Relaxed structures from a DFT study of interstitial H in amorphous In-Zn oxide (In:Zn = 1:3)

They can include metastable forms and reference structures, such as a clean host or a free molecule. Learned potentials proposed many of the starting structures, and made any amorphous part.

A periodic cell (HIn18O81Zn54, charge +1), relaxed in r2SCAN:
154
Lattice="12.3941 0 0 0 12.3941 0 0 0 12.3941" pbc="T T T"
Zn 8.065 9.924 0.017
Zn 9.266 0.676 0.297
Zn 10.466 7.419 0.376
O 10.057 9.319 0.36
Zn 1.332 8.325 0.462
O 8.787 2.805 0.714
Zn 8.868 4.796 0.691
O 0.692 4.735 0.856
Zn 1.735 12.221 0.878
O 8.201 11.618 0.953
O 0.62 1.424 1.157
O 6.913 4.986 1.225
O 4.781 11.429 1.201
O 5.711 1.74 1.384
O 7.055 8.979 1.383
Zn 6.501 12.287 1.361
In 6.496 7.036 1.532
O 12.128 7.709 1.498
O 10.057 5.909 1.649
O 3.27 4.549 1.691
O 0.197 10.999 1.782
Zn 3.014 6.653 1.94
Zn 7.105 3.089 2.037
O 2.466 8.801 2.011
Zn 4.043 0.903 2.096
In 1.502 3.153 2.056
O 10.165 0.849 2.207
In 11.199 9.47 2.231
Zn 10.249 2.771 2.252
Zn 3.701 10.266 2.353
H 0.95 10.761 2.356
In 12.159 5.762 2.451
Zn 11.98 0.463 2.598
O 2.608 11.932 2.628
O 4.831 6.72 2.763
O 11.957 3.503 2.964
Zn 4.728 4.663 2.971
Zn 7.949 9.197 3.013
Zn 8.888 12.081 3.068
O 2.849 2.063 3.205
O 7.001 0.135 3.31
O 8.833 3.572 3.342
O 7.841 7.177 3.341
O 9.628 10.206 3.348
O 1.614 6.307 3.381
O 5.98 3.331 3.708
In 9.136 5.607 3.657
Zn 1.634 8.309 3.722
O 4.647 9.854 4.025
O 12.236 9.017 4.114
Zn 6.036 11.124 4.235
O 11.109 5.757 4.345
Zn 4.784 7.855 4.348
O 0.039 0.185 4.425
Zn 2.123 0.368 4.423
Zn 6.406 1.596 4.47
Zn 3.424 3.049 4.753
O 7.401 9.795 4.826
Zn 11.978 3.92 4.897
O 4.198 4.798 4.96
Zn 0.247 10.663 5.079
Zn 8.948 2.985 5.161
Zn 11.432 7.511 5.238
O 2.947 8.012 5.182
Zn 7.684 7.356 5.318
O 9.213 12.348 5.347
O 1.494 3.856 5.372
In 2.316 5.864 5.381
Zn 6.144 4.313 5.53
In 9.425 10.132 5.52
O 7.973 5.335 5.605
O 2.073 11.077 5.614
O 5.924 0.115 5.715
Zn 3.538 9.851 5.718
O 9.586 7.981 5.781
O 3.213 1.471 5.904
O 10.7 2.8 5.886
O 7.328 2.549 5.995
O 5.888 7.628 6.008
In 11.105 0.635 6.15
O 0.532 6.892 6.297
O 11.218 10.763 6.461
Zn 7.69 12.26 6.492
Zn 6.428 9.462 6.587
O 0.608 0.798 7.125
In 1.7 2.535 7.056
O 4.863 10.45 7.133
In 4.517 0.353 7.229
O 3.088 6.16 7.367
O 8.185 9.753 7.404
Zn 4.992 6.603 7.455
Zn 1.826 7.838 7.5
Zn 1.702 11.433 7.497
O 5.974 4.853 7.61
In 8.1 5.16 7.716
Zn 11.849 6.286 7.817
Zn 9.266 8.124 7.782
Zn 7.436 2.027 7.852
Zn 10.591 3.285 7.861
O 0.283 3.868 8.003
O 10.251 5.279 8.167
O 2.385 9.485 8.221
O 10.563 1.268 8.295
Zn 11.277 10.062 8.305
O 5.592 1.777 8.427
O 7.694 12.389 8.406
O 11.033 8.144 8.541
O 2.992 3.099 8.664
O 8.572 3.319 8.662
Zn 4.3 9.525 8.724
O 3.072 12.31 8.655
In 2.119 5.109 8.932
O 8.152 6.947 8.897
Zn 12.255 0.541 8.966
O 0.985 6.863 9.043
O 5.173 7.785 9.039
O 0.37 11.094 8.993
In 4.981 3.706 9.104
Zn 8.123 10.524 9.187
Zn 9.686 0.262 9.743
O 10.014 10.71 9.667
Zn 0.039 3.196 9.782
Zn 6.551 0.629 9.933
Zn 9.65 6.093 9.935
Zn 6.895 7.911 10.08
Zn 12.164 7.8 10.178
In 1.843 10.28 10.208
In 2.898 1.206 10.321
O 0.8 1.506 10.315
O 3.896 5.301 10.262
O 1.125 4.545 10.673
O 3.817 9.542 10.72
O 7.302 9.678 10.66
O 8.262 1.055 10.846
In 8.751 3.053 10.816
O 6.211 3.395 10.813
O 4.976 0.46 10.941
In 4.135 7.385 10.889
O 10.953 3.174 11.124
O 8.506 5.103 11.18
O 11.047 6.521 11.179
O 0.387 9.242 11.353
Zn 10.97 10.483 11.404
O 10.808 0.046 11.599
Zn 6.506 5.099 11.606
O 2.402 11.812 11.564
Zn 11.885 4.855 11.745
O 6.035 6.962 11.734
Zn 4.376 11.156 11.744
O 3.28 2.606 11.846
Zn 11.986 1.525 11.9
Zn 5.186 2.197 12.009
In 2.7 4.653 12.03
O 2.693 6.894 12.334

A periodic cell (HIn18O81Zn54, charge +1), relaxed in HSE06:
154
Lattice="12.3941 0 0 0 12.3941 0 0 0 12.3941" pbc="T T T"
Zn 8.065 9.915 0.03
Zn 9.256 0.68 0.297
Zn 10.488 7.427 0.376
O 10.077 9.328 0.372
Zn 1.34 8.319 0.465
O 8.805 2.815 0.712
Zn 8.864 4.799 0.686
O 0.694 4.739 0.857
O 8.185 11.624 0.948
Zn 1.723 12.213 0.878
O 0.621 1.426 1.151
O 6.918 4.993 1.217
O 4.775 11.421 1.2
O 5.699 1.746 1.383
O 7.083 8.941 1.392
Zn 6.484 12.291 1.375
In 6.487 7.025 1.529
O 12.133 7.712 1.512
O 10.068 5.907 1.637
O 3.27 4.538 1.671
O 0.2 10.998 1.797
Zn 3.018 6.642 1.937
Zn 7.097 3.102 2.036
In 1.495 3.154 2.036
O 2.47 8.798 2.013
Zn 4.034 0.916 2.106
O 10.161 0.846 2.213
In 11.211 9.473 2.234
Zn 10.24 2.767 2.264
In 12.167 5.761 2.446
Zn 3.698 10.271 2.367
H 0.955 10.772 2.366
Zn 11.976 0.466 2.597
O 2.607 11.944 2.628
O 4.836 6.716 2.757
O 11.967 3.505 2.956
Zn 4.713 4.657 2.978
Zn 7.966 9.16 3.029
Zn 8.882 12.057 3.042
O 2.829 2.081 3.194
O 7.001 0.131 3.316
O 8.835 3.594 3.342
O 7.839 7.147 3.348
O 9.637 10.189 3.347
O 1.616 6.294 3.382
In 9.155 5.613 3.633
O 5.978 3.327 3.713
Zn 1.635 8.296 3.716
O 4.649 9.856 4.032
O 12.241 9.022 4.106
O 11.111 5.765 4.321
Zn 4.781 7.855 4.349
Zn 6.045 11.123 4.26
O 0.027 0.191 4.427
Zn 2.106 0.366 4.433
Zn 6.434 1.591 4.484
Zn 3.382 3.052 4.759
O 7.407 9.79 4.825
Zn 11.982 3.911 4.886
O 4.184 4.792 4.956
Zn 0.236 10.67 5.083
Zn 8.938 3.057 5.182
Zn 11.434 7.517 5.222
O 2.948 8.005 5.18
Zn 7.695 7.323 5.322
O 1.49 3.864 5.399
In 2.313 5.866 5.384
O 9.215 12.325 5.375
Zn 6.141 4.3 5.533
In 9.422 10.13 5.518
O 8 5.307 5.62
O 2.064 11.07 5.619
O 5.932 0.114 5.737
Zn 3.536 9.854 5.715
O 9.585 7.986 5.779
O 3.203 1.47 5.908
O 10.696 2.798 5.877
O 7.331 2.549 6.002
O 5.9 7.611 6.004
In 11.094 0.636 6.151
O 0.527 6.891 6.287
O 11.21 10.76 6.457
Zn 7.694 12.236 6.52
Zn 6.426 9.445 6.583
O 0.6 0.805 7.112
In 1.693 2.533 7.065
O 4.863 10.443 7.134
In 4.519 0.37 7.224
O 3.083 6.165 7.361
O 8.183 9.759 7.401
Zn 4.993 6.599 7.46
Zn 1.824 7.831 7.496
Zn 1.709 11.44 7.503
O 5.976 4.848 7.619
In 8.098 5.154 7.727
Zn 10.612 3.292 7.85
Zn 11.843 6.299 7.812
Zn 9.265 8.124 7.779
Zn 7.432 2.042 7.86
O 0.276 3.848 8.014
O 10.246 5.286 8.158
O 2.377 9.48 8.233
O 10.572 1.27 8.293
Zn 11.277 10.078 8.305
O 7.696 0.009 8.429
O 5.584 1.785 8.424
O 11.03 8.157 8.54
O 2.989 3.139 8.632
O 3.08 12.339 8.64
O 8.577 3.328 8.67
Zn 4.289 9.518 8.722
In 2.123 5.12 8.926
O 8.148 6.94 8.888
Zn 12.262 0.539 8.954
O 0.977 6.853 9.032
O 5.166 7.783 9.046
O 0.382 11.093 8.998
In 4.966 3.708 9.099
Zn 8.129 10.522 9.188
Zn 9.665 0.276 9.729
O 10.017 10.727 9.665
Zn 0.09 3.192 9.802
Zn 6.545 0.665 9.943
Zn 9.65 6.088 9.926
Zn 6.89 7.905 10.081
Zn 12.16 7.798 10.168
In 1.836 10.263 10.209
In 2.9 1.175 10.335
O 0.815 1.49 10.309
O 3.884 5.314 10.255
O 1.141 4.567 10.673
O 3.804 9.528 10.723
O 7.324 9.662 10.662
O 8.262 1.091 10.847
In 8.803 3.06 10.813
O 6.166 3.404 10.802
O 4.966 0.455 10.943
In 4.14 7.383 10.893
O 10.974 3.184 11.12
O 8.509 5.088 11.171
O 11.04 6.527 11.173
O 0.399 9.229 11.348
Zn 10.955 10.5 11.404
O 10.797 0.06 11.598
Zn 6.515 5.091 11.601
O 2.393 11.795 11.562
Zn 11.899 4.87 11.738
O 6.026 6.954 11.736
Zn 4.367 11.147 11.746
O 3.264 2.608 11.819
Zn 11.991 1.52 11.888
Zn 5.166 2.201 12.007
In 2.71 4.656 12.02
O 2.706 6.889 12.333

A periodic cell (HIn18O81Zn54, charge +1), relaxed in r2SCAN:
154
Lattice="12.3941 0 0 0 12.3941 0 0 0 12.3941" pbc="T T T"
Zn 8.072 9.933 0.028
Zn 9.2 0.719 0.312
Zn 10.482 7.434 0.388
Zn 1.337 8.294 0.447
O 9.995 9.282 0.388
Zn 8.94 4.827 0.635
O 8.853 2.85 0.693
O 0.78 4.692 0.905
O 8.128 11.645 0.949
Zn 1.561 11.95 0.943
O 0.585 1.367 1.138
O 5.887 1.83 1.196
O 6.976 5.033 1.222
O 4.761 11.29 1.211
O 12.202 11.053 1.25
O 7.005 9.031 1.409
Zn 6.434 12.343 1.394
In 6.537 7.07 1.513
O 12.155 7.689 1.511
H 4.071 11.929 1.514
O 3.494 4.267 1.691
O 10.094 5.906 1.661
Zn 7.212 3.141 2.001
Zn 3.045 6.701 1.954
O 2.465 8.68 2.015
Zn 4.323 2.414 2.108
In 1.342 3.037 2.107
O 10.081 0.866 2.234
In 11.278 9.515 2.219
Zn 10.223 2.76 2.291
Zn 11.87 0.23 2.46
In 12.184 5.761 2.464
Zn 3.535 10.164 2.564
O 2.566 11.81 2.576
O 4.857 6.775 2.772
O 11.883 3.544 2.998
Zn 7.977 9.212 3.003
Zn 4.807 4.857 3.105
Zn 8.841 12.057 3.062
O 2.784 2.077 3.239
O 6.946 0.13 3.308
O 7.849 7.19 3.34
O 9.648 10.201 3.344
O 8.768 3.593 3.35
O 1.683 6.232 3.374
O 5.788 3.174 3.528
In 9.153 5.626 3.634
Zn 1.599 8.26 3.735
O 12.238 9.004 4.123
O 4.643 9.847 4.105
O 12.392 0.141 4.327
Zn 2.15 0.3 4.278
Zn 6.03 11.119 4.266
O 11.115 5.777 4.359
Zn 4.804 7.877 4.398
Zn 6.393 1.57 4.497
Zn 3.376 3.056 4.812
O 7.409 9.786 4.837
Zn 11.955 3.95 4.941
O 4.243 4.781 5.029
Zn 0.255 10.677 5.05
Zn 8.894 3.074 5.202
O 2.946 7.993 5.172
Zn 7.695 7.352 5.318
Zn 11.425 7.523 5.261
O 9.187 12.334 5.341
O 1.485 3.873 5.392
In 2.312 5.871 5.42
In 9.455 10.123 5.499
O 7.967 5.316 5.609
O 2.081 11.088 5.6
Zn 6.103 4.309 5.654
O 5.956 0.093 5.764
O 9.579 7.974 5.793
Zn 3.504 9.823 5.804
O 3.214 1.461 5.912
O 10.656 2.811 5.875
O 7.226 2.621 5.967
O 5.907 7.617 6.034
In 11.089 0.63 6.09
O 0.532 6.889 6.306
O 11.226 10.758 6.466
Zn 7.709 12.139 6.536
Zn 6.446 9.459 6.607
O 0.574 0.803 7.084
In 1.691 2.518 7.064
In 4.505 0.347 7.233
O 4.874 10.432 7.165
O 3.089 6.177 7.39
O 8.203 9.79 7.417
Zn 4.992 6.609 7.484
Zn 1.798 7.827 7.543
Zn 1.678 11.458 7.469
O 5.983 4.874 7.655
In 8.112 5.183 7.741
Zn 7.427 2 7.82
Zn 11.857 6.257 7.826
Zn 9.28 8.143 7.785
Zn 10.584 3.261 7.865
O 0.269 3.864 8.003
O 10.252 5.276 8.174
O 2.397 9.482 8.196
O 10.545 1.252 8.279
O 5.596 1.748 8.442
Zn 11.25 10.095 8.353
O 7.751 12.388 8.419
O 11.05 8.148 8.528
O 2.999 3.137 8.609
O 8.574 3.304 8.607
Zn 4.305 9.491 8.739
O 3.051 12.309 8.656
Zn 12.232 0.546 8.944
O 8.175 6.975 8.911
In 2.135 5.098 8.96
O 0.386 11.106 8.971
In 4.976 3.686 9.104
O 0.972 6.829 9.068
O 5.189 7.768 9.06
Zn 8.202 10.491 9.241
Zn 9.687 0.26 9.773
Zn 0.05 3.196 9.783
O 10.057 10.697 9.782
Zn 6.57 0.526 9.895
Zn 9.693 6.114 9.938
Zn 6.909 7.931 10.09
Zn 12.14 7.817 10.174
In 1.83 10.265 10.19
O 0.798 1.49 10.303
O 3.917 5.277 10.277
In 2.872 1.12 10.376
O 6.298 3.439 10.737
O 1.179 4.494 10.712
O 3.788 9.464 10.722
O 7.251 9.711 10.676
O 8.213 1.084 10.848
In 8.767 3.06 10.771
O 5.011 0.335 10.925
In 4.148 7.334 10.905
O 10.97 3.221 11.109
O 8.531 5.114 11.147
O 11.081 6.507 11.207
O 0.438 9.193 11.349
O 10.724 0.172 11.561
Zn 6.546 5.11 11.604
O 2.408 11.749 11.601
O 3.428 2.584 11.748
O 6.06 6.97 11.74
Zn 11.058 10.627 11.692
Zn 4.362 11.063 11.691
Zn 5.332 2.119 11.799
Zn 11.956 4.86 11.769
Zn 11.978 1.555 11.903
In 2.76 4.577 12.075
O 2.742 6.796 12.386

A periodic cell (HIn18O81Zn54, charge +1), relaxed in HSE06:
154
Lattice="12.3941 0 0 0 12.3941 0 0 0 12.3941" pbc="T T T"
Zn 8.066 9.927 0.042
Zn 9.185 0.726 0.311
Zn 10.506 7.438 0.386
O 10.008 9.284 0.396
Zn 1.345 8.28 0.453
Zn 8.94 4.824 0.626
O 8.86 2.855 0.694
O 0.786 4.687 0.909
O 8.111 11.652 0.944
Zn 1.561 11.945 0.958
O 0.581 1.363 1.133
O 5.875 1.836 1.191
O 6.99 5.045 1.215
O 4.762 11.279 1.209
O 12.209 11.051 1.275
O 7.032 8.997 1.421
Zn 6.417 12.352 1.407
In 6.529 7.06 1.512
O 12.159 7.689 1.526
H 4.064 11.897 1.529
O 10.11 5.897 1.643
O 3.515 4.277 1.662
Zn 7.201 3.152 1.993
Zn 3.053 6.695 1.955
O 2.469 8.676 2.021
Zn 4.32 2.431 2.118
In 1.319 3.03 2.09
O 10.07 0.863 2.241
In 11.284 9.516 2.219
Zn 10.205 2.754 2.309
Zn 11.857 0.233 2.462
In 12.196 5.759 2.459
Zn 3.542 10.157 2.57
O 2.604 11.825 2.571
O 4.867 6.773 2.772
O 11.882 3.547 2.99
Zn 7.988 9.176 3.025
Zn 8.829 12.031 3.032
Zn 4.799 4.856 3.114
O 2.757 2.105 3.225
O 6.944 0.126 3.314
O 7.851 7.16 3.35
O 9.653 10.185 3.344
O 8.763 3.616 3.352
O 1.684 6.222 3.378
O 5.778 3.167 3.523
In 9.173 5.629 3.598
Zn 1.596 8.247 3.733
O 12.241 9.012 4.112
O 4.648 9.844 4.109
O 12.385 0.145 4.329
Zn 2.139 0.296 4.276
O 11.114 5.786 4.333
Zn 6.034 11.12 4.29
Zn 4.803 7.875 4.405
Zn 6.409 1.568 4.503
Zn 3.338 3.065 4.809
O 7.415 9.791 4.839
Zn 11.951 3.943 4.93
O 4.236 4.778 5.031
Zn 0.246 10.683 5.054
Zn 8.875 3.156 5.226
Zn 11.424 7.531 5.242
O 2.945 7.989 5.172
Zn 7.712 7.312 5.326
O 1.475 3.887 5.412
In 2.307 5.875 5.425
O 9.193 12.313 5.372
In 9.453 10.125 5.496
O 7.994 5.287 5.635
O 2.073 11.083 5.605
Zn 6.087 4.299 5.685
O 5.958 0.095 5.782
O 9.579 7.983 5.792
Zn 3.506 9.832 5.796
O 3.206 1.468 5.91
O 10.644 2.81 5.865
O 7.217 2.622 5.972
O 5.924 7.598 6.03
In 11.08 0.631 6.093
O 0.525 6.892 6.294
O 11.221 10.753 6.462
Zn 6.444 9.441 6.602
Zn 7.709 12.114 6.557
O 0.569 0.811 7.07
In 1.681 2.521 7.065
In 4.505 0.375 7.226
O 4.874 10.425 7.163
O 3.086 6.195 7.381
O 8.2 9.796 7.415
Zn 4.994 6.609 7.492
Zn 1.795 7.827 7.535
Zn 1.69 11.467 7.477
O 5.987 4.875 7.673
Zn 7.421 2.013 7.827
In 8.111 5.178 7.76
Zn 11.85 6.27 7.819
Zn 9.281 8.145 7.783
Zn 10.603 3.264 7.855
O 0.254 3.835 8.013
O 10.246 5.286 8.167
O 2.388 9.478 8.214
O 10.558 1.251 8.282
O 7.744 0.006 8.434
O 5.586 1.76 8.443
Zn 11.256 10.109 8.353
O 3.004 3.206 8.544
O 11.048 8.162 8.531
O 8.582 3.309 8.611
O 3.061 12.347 8.639
Zn 4.295 9.486 8.736
Zn 12.247 0.545 8.932
O 8.174 6.971 8.905
In 2.142 5.118 8.954
O 0.4 11.106 8.979
In 4.96 3.691 9.105
O 0.964 6.82 9.05
O 5.184 7.769 9.068
Zn 8.206 10.494 9.24
Zn 9.675 0.273 9.765
Zn 0.103 3.19 9.804
O 10.058 10.714 9.776
Zn 6.564 0.555 9.902
Zn 9.696 6.109 9.931
Zn 6.904 7.928 10.091
Zn 12.14 7.807 10.166
In 1.823 10.241 10.196
O 0.816 1.474 10.302
O 3.908 5.294 10.272
In 2.876 1.073 10.401
O 6.264 3.447 10.729
O 1.196 4.519 10.711
O 3.78 9.451 10.726
O 7.273 9.699 10.677
O 8.213 1.116 10.844
In 8.806 3.064 10.766
O 5.004 0.327 10.93
In 4.154 7.334 10.911
O 10.988 3.224 11.104
O 8.536 5.098 11.135
O 11.079 6.506 11.203
O 0.455 9.168 11.346
O 10.709 0.175 11.566
Zn 6.555 5.105 11.6
O 2.402 11.722 11.603
O 3.416 2.591 11.698
O 6.052 6.964 11.744
Zn 11.025 10.633 11.683
Zn 4.36 11.049 11.696
Zn 5.313 2.127 11.8
Zn 11.967 4.864 11.763
Zn 11.981 1.539 11.889
In 2.771 4.58 12.064
O 2.757 6.793 12.386

A periodic cell (HIn18O81Zn54, charge +1), relaxed in r2SCAN:
154
Lattice="12.3941 0 0 0 12.3941 0 0 0 12.3941" pbc="T T T"
O 2.716 6.923 0.055
Zn 9.261 0.678 0.28
O 10.117 9.388 0.323
Zn 10.396 7.478 0.414
Zn 1.282 8.23 0.39
O 8.777 2.817 0.74
Zn 8.837 4.803 0.724
O 0.709 4.782 0.883
O 8.173 11.641 0.945
O 5.127 10.815 1.021
Zn 1.757 12.137 0.96
O 0.659 1.423 1.161
O 6.852 4.938 1.252
O 7.444 8.747 1.305
O 5.714 1.7 1.359
Zn 6.39 12.19 1.371
In 6.484 7.006 1.529
O 12.123 7.723 1.491
O 3.315 4.433 1.673
O 10.006 5.946 1.674
O 0.292 11.026 1.744
Zn 2.976 6.402 1.951
O 2.197 9.241 2.018
H 1.511 9.985 2.007
Zn 7.126 3.045 2.059
In 1.402 3.159 2.084
O 10.174 0.83 2.192
Zn 4.067 1.32 2.215
In 11.292 9.589 2.17
Zn 10.234 2.738 2.285
Zn 3.863 10.384 2.357
Zn 11.979 0.314 2.534
In 12.101 5.8 2.453
O 2.974 12.142 2.554
O 4.776 6.739 2.719
Zn 8.85 12.021 2.937
O 11.897 3.565 2.978
Zn 4.791 4.658 2.967
Zn 8.05 9.086 3.028
O 6.979 0.11 3.294
O 2.73 2.186 3.326
O 9.67 10.21 3.323
O 8.81 3.548 3.374
O 1.61 6.341 3.354
O 7.744 7.091 3.416
O 5.935 3.246 3.71
In 9.115 5.586 3.697
Zn 1.62 8.318 3.728
O 4.67 9.827 4.036
O 12.231 9.019 4.11
Zn 4.805 7.83 4.346
Zn 6.077 11.091 4.26
O 0.073 0.224 4.397
Zn 2.16 0.401 4.374
O 11.094 5.786 4.363
Zn 6.451 1.541 4.518
Zn 3.44 3.117 4.847
O 7.437 9.75 4.795
Zn 11.976 3.961 4.921
O 4.235 4.859 4.948
Zn 0.275 10.699 4.996
O 2.951 8.011 5.134
Zn 8.956 2.945 5.192
Zn 11.424 7.55 5.237
O 1.488 3.916 5.42
In 2.318 5.902 5.396
Zn 7.683 7.344 5.37
O 9.22 12.362 5.383
Zn 6.161 4.293 5.546
In 9.461 10.152 5.479
O 7.976 5.32 5.649
O 2.108 11.115 5.555
Zn 3.534 9.846 5.713
O 5.98 0.065 5.762
O 9.578 7.997 5.792
O 3.257 1.505 5.936
O 10.714 2.812 5.894
O 7.313 2.562 6.011
O 5.875 7.626 6.023
In 11.13 0.639 6.128
O 0.52 6.903 6.298
O 11.259 10.767 6.424
Zn 6.435 9.461 6.57
Zn 7.737 12.18 6.565
O 0.622 0.8 7.119
In 1.702 2.54 7.071
O 4.862 10.428 7.129
In 4.53 0.336 7.238
O 3.074 6.191 7.382
O 8.184 9.815 7.38
Zn 4.989 6.59 7.465
Zn 1.779 7.847 7.525
Zn 1.7 11.44 7.456
O 5.967 4.843 7.63
In 8.097 5.157 7.755
Zn 11.82 6.302 7.812
Zn 9.246 8.158 7.782
Zn 7.434 2.016 7.864
Zn 10.601 3.287 7.876
O 0.277 3.855 8.034
O 10.247 5.279 8.204
O 2.369 9.508 8.155
O 10.578 1.28 8.289
Zn 11.283 10.085 8.274
O 5.592 1.753 8.45
O 7.733 0.011 8.459
O 11.023 8.164 8.517
O 2.989 3.145 8.65
O 8.572 3.311 8.677
Zn 4.281 9.466 8.687
O 3.07 12.293 8.655
In 2.096 5.118 8.934
O 8.154 6.967 8.907
Zn 12.261 0.553 8.965
O 5.178 7.754 9.049
O 0.376 11.106 8.978
In 4.968 3.689 9.108
O 0.953 6.864 9.059
Zn 8.146 10.511 9.2
O 10.033 10.723 9.65
Zn 9.678 0.28 9.728
Zn 0.045 3.188 9.818
Zn 6.563 0.605 9.957
Zn 9.636 6.109 9.965
Zn 6.882 7.912 10.101
Zn 12.106 7.818 10.169
In 1.842 10.291 10.185
O 0.821 1.495 10.323
O 3.862 5.311 10.297
In 2.907 1.127 10.362
O 1.118 4.559 10.697
O 3.765 9.472 10.661
O 7.29 9.685 10.653
In 8.78 3.064 10.83
O 6.207 3.394 10.801
O 8.264 1.077 10.865
In 4.122 7.369 10.909
O 4.993 0.401 10.963
O 10.968 3.193 11.162
O 8.49 5.106 11.206
O 11.017 6.552 11.221
O 0.401 9.235 11.317
Zn 11.022 10.531 11.389
O 10.803 0.086 11.558
Zn 6.49 5.083 11.618
O 2.445 11.765 11.603
O 6.013 6.944 11.744
Zn 4.411 11.055 11.708
O 3.326 2.575 11.814
Zn 11.882 4.891 11.765
Zn 12.021 1.504 11.925
Zn 5.227 2.158 11.966
In 2.709 4.584 12.021
Zn 8.103 9.96 12.38

A periodic cell (HIn18O81Zn54, charge +1), relaxed in HSE06:
154
Lattice="12.3941 0 0 0 12.3941 0 0 0 12.3941" pbc="T T T"
Zn 8.084 9.943 0.002
O 2.727 6.93 0.056
Zn 9.251 0.685 0.279
O 10.125 9.385 0.34
Zn 10.424 7.476 0.412
Zn 1.292 8.235 0.4
O 8.795 2.827 0.738
Zn 8.838 4.807 0.713
O 0.718 4.785 0.886
O 8.158 11.645 0.931
O 5.118 10.823 1.028
Zn 1.751 12.129 0.975
O 0.657 1.42 1.157
O 6.867 4.948 1.241
O 7.431 8.727 1.32
O 5.702 1.709 1.358
Zn 6.379 12.2 1.374
In 6.476 6.996 1.523
O 12.131 7.723 1.505
O 3.324 4.422 1.645
O 10.023 5.937 1.665
O 0.284 11.022 1.759
Zn 2.983 6.383 1.943
O 2.193 9.25 2.026
H 1.508 9.985 2.02
Zn 7.122 3.058 2.055
In 1.389 3.156 2.061
O 10.166 0.828 2.195
Zn 4.058 1.344 2.231
In 11.297 9.585 2.174
Zn 10.226 2.734 2.292
In 12.111 5.798 2.449
Zn 3.86 10.399 2.369
Zn 11.97 0.313 2.537
O 2.974 12.159 2.566
O 4.786 6.73 2.715
Zn 8.842 11.998 2.904
O 11.905 3.569 2.967
Zn 4.777 4.65 2.979
Zn 8.064 9.058 3.038
O 6.98 0.106 3.296
O 2.707 2.212 3.314
O 9.673 10.197 3.32
O 8.813 3.565 3.375
O 1.615 6.329 3.352
O 7.758 7.069 3.412
O 5.936 3.241 3.712
In 9.133 5.587 3.675
Zn 1.612 8.304 3.724
O 4.675 9.831 4.039
O 12.231 9.024 4.104
O 11.096 5.792 4.342
Zn 4.799 7.831 4.344
Zn 6.089 11.091 4.28
O 0.061 0.228 4.403
Zn 2.145 0.402 4.386
Zn 6.48 1.533 4.53
O 7.442 9.745 4.795
Zn 3.392 3.125 4.854
Zn 11.979 3.95 4.909
O 4.222 4.852 4.947
Zn 0.267 10.704 5.004
O 2.95 8.008 5.128
Zn 8.952 3 5.207
Zn 11.421 7.554 5.224
O 1.483 3.927 5.446
In 2.316 5.907 5.399
Zn 7.693 7.32 5.364
O 9.223 12.338 5.424
Zn 6.162 4.282 5.548
In 9.46 10.153 5.473
O 2.099 11.109 5.565
O 7.999 5.301 5.656
Zn 3.535 9.854 5.704
O 5.988 0.063 5.783
O 9.576 8.007 5.79
O 3.244 1.505 5.936
O 10.715 2.806 5.886
O 7.317 2.564 6.017
O 5.886 7.612 6.015
In 11.122 0.636 6.134
O 0.516 6.906 6.287
O 11.253 10.761 6.421
Zn 6.429 9.444 6.566
Zn 7.737 12.136 6.599
O 0.617 0.807 7.11
In 1.692 2.54 7.08
O 4.858 10.423 7.128
In 4.532 0.358 7.231
O 3.071 6.207 7.373
O 8.175 9.826 7.377
Zn 4.992 6.587 7.468
Zn 1.778 7.844 7.521
Zn 1.711 11.447 7.468
O 5.973 4.842 7.637
In 8.098 5.15 7.757
Zn 11.816 6.312 7.807
Zn 9.245 8.162 7.777
Zn 7.436 2.024 7.87
Zn 10.622 3.291 7.867
O 0.27 3.837 8.046
O 10.242 5.286 8.19
O 2.358 9.504 8.177
O 10.589 1.28 8.295
Zn 11.284 10.1 8.276
O 5.588 1.761 8.446
O 7.732 0.024 8.485
O 11.018 8.176 8.517
O 2.994 3.206 8.596
O 3.082 12.327 8.642
O 8.579 3.32 8.682
Zn 4.268 9.463 8.686
In 2.103 5.135 8.927
O 8.152 6.96 8.892
Zn 12.272 0.551 8.957
O 0.943 6.854 9.045
O 0.387 11.106 8.989
In 4.958 3.692 9.095
O 5.171 7.755 9.053
Zn 8.148 10.512 9.205
O 10.032 10.735 9.65
Zn 9.663 0.289 9.721
Zn 0.1 3.185 9.838
Zn 6.557 0.645 9.969
Zn 9.637 6.104 9.951
Zn 6.877 7.904 10.095
Zn 12.102 7.812 10.158
In 1.832 10.268 10.195
O 0.841 1.48 10.32
O 3.851 5.327 10.294
In 2.91 1.081 10.389
O 1.139 4.58 10.696
O 3.752 9.456 10.667
O 7.305 9.668 10.652
In 8.837 3.07 10.824
O 6.156 3.404 10.79
O 8.266 1.116 10.866
In 4.129 7.366 10.913
O 4.987 0.391 10.971
O 10.994 3.2 11.158
O 8.496 5.09 11.191
O 11.014 6.551 11.212
O 0.405 9.217 11.315
Zn 10.995 10.538 11.394
O 10.792 0.094 11.56
Zn 6.503 5.073 11.611
O 2.436 11.737 11.609
O 6.008 6.935 11.744
Zn 4.41 11.034 11.711
O 3.304 2.571 11.786
Zn 11.903 4.902 11.758
Zn 12.028 1.493 11.912
Zn 5.201 2.163 11.967
In 2.725 4.583 12.006
